Relaxed crystal structures

ScWN2 (P63/mmc), relaxed in r2SCAN:
{"group": "P6_3/mmc", "cell": {"a": 2.987, "c": 10.772}, "sites": [["Sc", "2a", 0, 0, 0], ["W", "2d", "1/3", "2/3", 0.75], ["N", "4f", "1/3", "2/3", 0.129]]}

ScNiZnSn (F-43m), relaxed in PBEsol:
{"group": "F-43m", "cell": {"a": 6.347}, "sites": [["Sc", "4a", 0, 0, 0], ["Sn", "4b", 0.5, 0.5, 0.5], ["Ni", "4c", 0.25, 0.25, 0.25], ["Zn", "4d", 0.75, 0.75, 0.75]]}

ScCoBC (P4/nmm), relaxed in PBEsol:
{"group": "P4/nmm", "origin": 2, "cell": {"a": 3.325, "c": 7.481}, "sites": [["Co", "2a", 0.75, 0.25, 0], ["Sc", "2c", 0.25, 0.25, 0.6549], ["B", "2c", 0.25, 0.25, 0.1602], ["C", "2c", 0.25, 0.25, 0.36]]}

ScNiAl2 (P4/mmm), relaxed in r2SCAN:
{"group": "P4/mmm", "cell": {"a": 2.931, "c": 7.11}, "sites": [["Ni", "1a", 0, 0, 0], ["Sc", "1b", 0, 0, 0.5], ["Al", "2h", 0.5, 0.5, 0.1962]]}

Sc3Ni2Si7 (Cmmm), relaxed in PBEsol:
{"group": "Cmmm", "cell": {"a": 3.888, "b": 23.602, "c": 3.852}, "sites": [["Sc", "2d", 0, 0, 0.5], ["Sc", "4i", 0, 0.3167, 0], ["Ni", "4j", 0, 0.1304, 0.5], ["Si", "2b", 0.5, 0, 0], ["Si", "4i", 0, 0.0851, 0], ["Si", "4j", 0, 0.2231, 0.5], ["Si", "4j", 0, 0.4144, 0.5]]}

ScCoAlSi (Cmc21), relaxed in r2SCAN:
{"group": "Cmc2_1", "cell": {"a": 3.882, "b": 9.431, "c": 6.4}, "sites": [["Sc", "4a", 0, 0.4307, 0.25], ["Co", "4a", 0, 0.7085, 0.2608], ["Al", "4a", 0, 0.1427, 0.061], ["Si", "4a", 0, 0.1558, 0.4563]]}

Sc2NiAl (Fm-3m), relaxed in r2SCAN:
{"group": "Fm-3m", "cell": {"a": 6.569}, "sites": [["Al", "4a", 0, 0, 0], ["Ni", "4b", 0.5, 0.5, 0.5], ["Sc", "8c", 0.25, 0.25, 0.25]]}

ScZrS2 (P63/mmc), relaxed in PBEsol:
{"group": "P6_3/mmc", "cell": {"a": 3.552, "c": 12.538}, "sites": [["Sc", "2a", 0, 0, 0], ["Zr", "2d", "1/3", "2/3", 0.75], ["S", "4f", "1/3", "2/3", 0.1223]]}

Sc2NiAl (P4/mmm), relaxed in r2SCAN:
{"group": "P4/mmm", "cell": {"a": 3.229, "c": 6.718}, "sites": [["Sc", "2g", 0, 0, 0.2242], ["Ni", "1c", 0.5, 0.5, 0], ["Al", "1d", 0.5, 0.5, 0.5]]}
